Relaxed structures from a DFT study of one Cu atom on free-standing monolayer 1H-MoS2 with one S vacancy in the upper face, at 6% biaxial tension

They can include metastable forms and reference structures, such as a clean host or a free molecule. Learned potentials proposed many of the starting structures, and made any amorphous part.

A slab (CuMo27S53, net moment 1 μB), relaxed in r2SCAN+rVV10:
81
Lattice="15.1323 8.7367 0 -15.1323 8.7367 0 0 0 17" pbc="T T F"
Cu 15.066 8.698 6.92
S -5.043 2.92 7.039
S 1.656 2.89 7.041
S 5.042 2.911 7.019
S -10.094 5.826 7.043
S -6.726 5.826 7.03
S -3.365 5.836 7.033
S -0.001 5.819 7.043
S 3.358 5.826 7.023
S 6.724 5.825 7.018
S 10.09 5.826 7.03
S -11.802 8.726 7.041
S -8.408 8.731 7.023
S -5.045 8.74 7.025
S -1.68 8.738 7.031
S 1.683 8.736 7.03
S 5.046 8.734 7.025
S 8.407 8.737 7.026
S -6.726 11.648 7.018
S -3.363 11.65 7.026
S 0.007 11.647 7.039
S 3.371 11.641 7.033
S 6.727 11.65 7.031
S -1.677 2.919 7.052
S 11.804 8.751 7.056
S -1.653 14.584 7.057
S 1.689 14.562 7.053
Mo 1.713 0.989 8.546
Mo -6.727 3.887 8.533
Mo -3.366 3.906 8.541
Mo -0.001 3.877 8.549
Mo 3.361 3.883 8.519
Mo 6.723 3.881 8.516
Mo -11.776 6.798 8.549
Mo -8.404 6.797 8.531
Mo -5.047 6.803 8.53
Mo -1.685 6.802 8.535
Mo 1.684 6.797 8.531
Mo 5.043 6.791 8.522
Mo 8.403 6.793 8.524
Mo 11.768 6.795 8.535
Mo -10.089 9.706 8.519
Mo -6.73 9.709 8.521
Mo -3.365 9.711 8.527
Mo 0.002 9.705 8.533
Mo 3.368 9.702 8.53
Mo 6.727 9.705 8.527
Mo 10.083 9.709 8.53
Mo -5.049 12.618 8.524
Mo -1.683 12.614 8.53
Mo 1.699 12.606 8.541
Mo 5.048 12.613 8.536
Mo -1.742 1.045 8.596
Mo 0.034 15.442 8.597
S -5.05 2.917 10.032
S 5.044 2.912 10.015
S -10.08 5.823 10.035
S -6.725 5.829 10.033
S -3.37 5.845 10.039
S 0.002 5.832 10.034
S 3.366 5.821 10.025
S 6.723 5.819 10.021
S 10.079 5.82 10.023
S -8.408 8.742 10.025
S -5.05 8.745 10.027
S -1.684 8.743 10.033
S 1.685 8.735 10.033
S 5.049 8.728 10.028
S 8.403 8.733 10.028
S 15.126 8.733 9.973
S -6.732 11.65 10.021
S -3.369 11.647 10.028
S 0.001 11.642 10.032
S 3.377 11.633 10.04
S 6.729 11.644 10.033
S 1.697 2.914 10.051
S -1.698 2.96 10.079
S -11.76 8.749 10.051
S 11.738 8.729 10.058
S -1.705 14.538 10.058
S 1.714 14.524 10.08

A slab (CuMo27S53, net moment 1 μB), relaxed in r2SCAN+rVV10:
81
Lattice="15.1323 8.7367 0 -15.1323 8.7367 0 0 0 17" pbc="T T F"
S -11.563 8.669 6.916
S 11.555 8.67 6.915
S -1.723 3.024 7.014
S 1.715 3.023 7.014
S -6.715 5.809 6.984
S -3.381 5.846 6.996
S 3.373 5.846 6.996
S 6.707 5.809 6.984
S -0.004 5.895 6.996
S -8.303 8.7 6.964
S -5.018 8.723 6.983
S -1.684 8.742 6.989
S 1.676 8.742 6.99
S 5.011 8.723 6.983
S 8.296 8.7 6.964
S -10.046 11.645 7
S -6.713 11.633 6.981
S -3.381 11.617 6.981
S -0.004 11.622 7.003
S 3.373 11.616 6.981
S 6.705 11.633 6.981
S 10.038 11.645 7.001
S -5.072 14.529 6.997
S -1.723 14.49 6.973
S 1.715 14.489 6.973
S 5.065 14.529 6.997
S -0.005 0.086 8.134
Mo -12.985 9.813 8.428
Mo 12.976 9.814 8.428
Mo -3.414 3.931 8.503
Mo 3.406 3.93 8.503
Mo -0.004 4.04 8.532
Mo -8.367 6.778 8.485
Mo -5.045 6.799 8.496
Mo -1.693 6.829 8.502
Mo 1.685 6.828 8.502
Mo 5.037 6.799 8.495
Mo 8.359 6.778 8.485
Mo 11.726 6.769 8.491
Mo -9.941 9.656 8.474
Mo -6.681 9.689 8.486
Mo -3.362 9.698 8.494
Mo -0.004 9.698 8.495
Mo 3.354 9.698 8.494
Mo 6.673 9.689 8.486
Mo 9.933 9.655 8.475
Mo -8.382 12.611 8.488
Mo -5.053 12.586 8.488
Mo -1.723 12.567 8.496
Mo 1.715 12.566 8.496
Mo 5.045 12.586 8.488
Mo 8.374 12.611 8.488
Mo -0.004 15.245 8.484
Mo 3.399 15.505 8.491
Cu -0.005 1.633 9.829
S -6.722 5.808 9.995
S 6.714 5.808 9.995
S -3.387 5.852 10.004
S -0.004 5.92 10.022
S 3.379 5.852 10.003
S -11.584 8.707 10.01
S -8.314 8.704 9.998
S -5.026 8.729 9.999
S 1.679 8.75 10.004
S 5.018 8.728 9.999
S 8.306 8.704 9.999
S 11.577 8.708 10.01
S -1.687 8.75 10.005
S -10.033 11.63 9.973
S -6.714 11.631 9.993
S -3.385 11.617 10.003
S -0.004 11.626 9.988
S 3.378 11.617 10.003
S 6.706 11.631 9.993
S 10.025 11.63 9.973
S -5.076 14.533 9.978
S -1.713 14.496 10.014
S 1.705 14.495 10.013
S 5.069 14.533 9.978
S -1.757 2.995 10.085
S 1.749 2.995 10.084

A slab (CuMo27S53, net moment 1 μB), relaxed in r2SCAN+rVV10:
81
Lattice="15.1323 8.7367 0 -15.1323 8.7367 0 0 0 17" pbc="T T F"
S -1.757 2.994 6.915
S 1.749 2.993 6.916
S -6.722 5.808 7.005
S 6.714 5.807 7.005
S -3.387 5.851 6.996
S -0.004 5.919 6.978
S 3.379 5.851 6.996
S -11.585 8.707 6.99
S -8.314 8.703 7.001
S -5.026 8.728 7
S -1.687 8.749 6.995
S 1.679 8.749 6.995
S 5.019 8.728 7
S 8.306 8.703 7.001
S 11.577 8.707 6.99
S -10.032 11.629 7.027
S -6.713 11.631 7.007
S -3.385 11.616 6.997
S -0.004 11.625 7.012
S 3.377 11.616 6.997
S 6.706 11.631 7.006
S 10.025 11.629 7.026
S -5.075 14.532 7.022
S -1.712 14.495 6.987
S 1.705 14.495 6.987
S 5.068 14.533 7.022
Cu -0.004 1.63 7.169
Mo -3.414 3.929 8.496
Mo 3.406 3.929 8.497
Mo -0.004 4.038 8.468
Mo -8.367 6.778 8.515
Mo -5.045 6.798 8.504
Mo -1.693 6.827 8.497
Mo 1.685 6.827 8.497
Mo 5.037 6.798 8.504
Mo 8.359 6.778 8.515
Mo -9.941 9.655 8.526
Mo -6.681 9.688 8.514
Mo -3.362 9.697 8.506
Mo -0.004 9.697 8.504
Mo 3.354 9.697 8.506
Mo 6.673 9.688 8.513
Mo 9.933 9.655 8.525
Mo -8.382 12.611 8.512
Mo -5.052 12.585 8.512
Mo -1.722 12.566 8.503
Mo 1.715 12.565 8.503
Mo 5.045 12.585 8.512
Mo 8.374 12.611 8.511
Mo -0.004 15.244 8.517
Mo -3.406 15.504 8.509
Mo 3.398 15.504 8.509
Mo -12.985 9.812 8.572
Mo 12.977 9.813 8.572
S -0.004 0.085 8.866
S -1.723 3.023 9.986
S 1.715 3.022 9.986
S -6.715 5.808 10.015
S -3.381 5.845 10.004
S 3.373 5.845 10.004
S 6.707 5.808 10.015
S -0.004 5.894 10.004
S -8.303 8.7 10.036
S -5.018 8.722 10.017
S -1.684 8.741 10.01
S 1.676 8.741 10.01
S 5.011 8.722 10.017
S 8.296 8.7 10.035
S -10.046 11.645 9.999
S -6.713 11.632 10.018
S -3.381 11.615 10.018
S -0.004 11.62 9.997
S 3.373 11.615 10.018
S 6.705 11.632 10.018
S 10.038 11.644 9.999
S -5.072 14.528 10.002
S -1.723 14.488 10.027
S 1.715 14.488 10.027
S 5.065 14.528 10.003
S -11.563 8.669 10.085
S 11.555 8.669 10.084

A slab (CuMo27S53, net moment 1 μB), relaxed in r2SCAN+rVV10:
81
Lattice="15.1323 8.7367 0 -15.1323 8.7367 0 0 0 17" pbc="T T F"
S 1.726 3.128 6.916
S -1.846 14.413 6.916
S -5.069 2.926 7.002
S -1.727 2.981 6.973
S 5.062 2.954 7
S -10.029 5.79 6.995
S -6.724 5.821 6.989
S 6.718 5.847 6.98
S 10.047 5.82 6.997
S -3.386 5.853 6.98
S -0.018 5.862 6.997
S 3.383 5.936 6.963
S -11.657 8.714 7.014
S -8.383 8.739 6.995
S -5.072 8.718 6.982
S -1.705 8.731 6.98
S 8.37 8.741 6.98
S 11.687 8.74 6.973
S 1.673 8.757 6.983
S 5.045 8.769 6.982
S -6.748 11.645 6.983
S -3.45 11.574 6.963
S -0.028 11.611 7
S 3.372 11.626 6.995
S 6.729 11.648 6.989
S 1.756 14.474 7.014
S -15.061 8.694 8.136
Mo 2.005 1.325 8.428
Mo -0.146 15.072 8.428
Mo -1.933 1.115 8.485
Mo -6.736 3.888 8.494
Mo -3.392 3.943 8.496
Mo -0.006 3.932 8.491
Mo 6.731 3.912 8.487
Mo 3.392 4.04 8.474
Mo -11.637 6.717 8.531
Mo -8.376 6.786 8.502
Mo -5.057 6.796 8.493
Mo -1.71 6.816 8.487
Mo 1.687 6.842 8.484
Mo 5.051 6.847 8.485
Mo 8.373 6.808 8.487
Mo 11.724 6.774 8.491
Mo -10.025 9.725 8.502
Mo -6.726 9.703 8.495
Mo -3.405 9.675 8.485
Mo -0.023 9.687 8.487
Mo 3.366 9.708 8.494
Mo 6.717 9.717 8.493
Mo 10.022 9.702 8.496
Mo -1.804 12.515 8.474
Mo -5.083 12.59 8.484
Mo 1.697 12.555 8.502
Mo 5.067 12.597 8.502
Cu -13.721 7.92 9.83
S -5.066 2.924 9.987
S -1.727 2.97 10.014
S 5.056 2.974 9.972
S 1.749 3.091 10.01
S -10.008 5.777 10.021
S -6.715 5.819 10.004
S 6.716 5.847 9.992
S 10.048 5.814 9.977
S -3.383 5.857 10.002
S -0.012 5.864 9.977
S 3.381 5.925 9.998
S -8.375 8.74 10.003
S -5.064 8.722 9.998
S -1.707 8.732 9.992
S 8.368 8.737 10.002
S 11.697 8.746 10.014
S 1.669 8.752 9.994
S 5.046 8.76 9.998
S -3.441 11.581 9.998
S -0.048 11.607 9.972
S 3.375 11.618 10.003
S 6.734 11.641 10.004
S -6.745 11.651 9.994
S -1.803 14.412 10.01
S -11.664 8.758 10.084
S 1.716 14.457 10.084

A slab (Mo27S53), relaxed in r2SCAN+rVV10:
80
Lattice="15.1323 8.7367 0 -15.1323 8.7367 0 0 0 17" pbc="T T F"
S -5.091 2.938 7.028
S 5.029 2.937 7.021
S -1.749 2.986 6.985
S 1.68 3.017 6.97
S -10.088 5.823 7.026
S -6.747 5.838 7.021
S 6.693 5.843 7.017
S 10.041 5.835 7.02
S -3.402 5.861 7.016
S -0.034 5.859 7.02
S 3.343 5.875 7.011
S -11.711 8.725 6.987
S -8.404 8.745 7.015
S -5.073 8.749 7.02
S -1.714 8.755 7.017
S 1.654 8.757 7.017
S 5.018 8.755 7.02
S 8.355 8.751 7.016
S 11.671 8.757 6.985
S -3.417 11.639 7.011
S -0.03 11.648 7.021
S 3.356 11.641 7.015
S -6.757 11.661 7.017
S 6.702 11.66 7.022
S -1.774 14.509 6.97
S 1.72 14.515 6.987
S -0.018 0.009 7.341
Mo 1.822 1.104 8.432
Mo -0.046 15.342 8.432
Mo -1.848 1.066 8.451
Mo -6.759 3.902 8.526
Mo -3.407 3.93 8.522
Mo -0.038 3.91 8.508
Mo 3.341 3.943 8.51
Mo 6.701 3.904 8.517
Mo -11.768 6.793 8.518
Mo -8.414 6.807 8.522
Mo -5.074 6.814 8.525
Mo -1.719 6.823 8.518
Mo 1.658 6.825 8.517
Mo 5.018 6.82 8.522
Mo 8.363 6.813 8.518
Mo 11.726 6.813 8.508
Mo -10.076 9.713 8.515
Mo -6.746 9.722 8.523
Mo -3.398 9.716 8.522
Mo -0.031 9.716 8.518
Mo 3.339 9.717 8.523
Mo 6.693 9.723 8.525
Mo 10.024 9.721 8.522
Mo -5.082 12.624 8.517
Mo -1.744 12.607 8.51
Mo 1.681 12.605 8.515
Mo 5.029 12.619 8.522
S -5.082 2.933 10.02
S -1.725 2.93 10.002
S 5.019 2.934 10.006
S 1.66 2.953 9.999
S -10.097 5.829 10.015
S -6.748 5.84 10.03
S -0.034 5.845 10.007
S 6.694 5.841 10.024
S 10.052 5.842 10.007
S -3.397 5.857 10.027
S 3.339 5.862 10.022
S -8.414 8.749 10.025
S 8.361 8.749 10.027
S -11.777 8.758 9.995
S -5.073 8.752 10.027
S -1.712 8.754 10.024
S 1.651 8.754 10.023
S 5.016 8.752 10.027
S 11.732 8.764 10.002
S -3.408 11.65 10.022
S 3.348 11.647 10.025
S -6.757 11.666 10.023
S -0.033 11.659 10.007
S 6.7 11.66 10.03
S -1.728 14.558 9.999
S 1.658 14.556 9.996
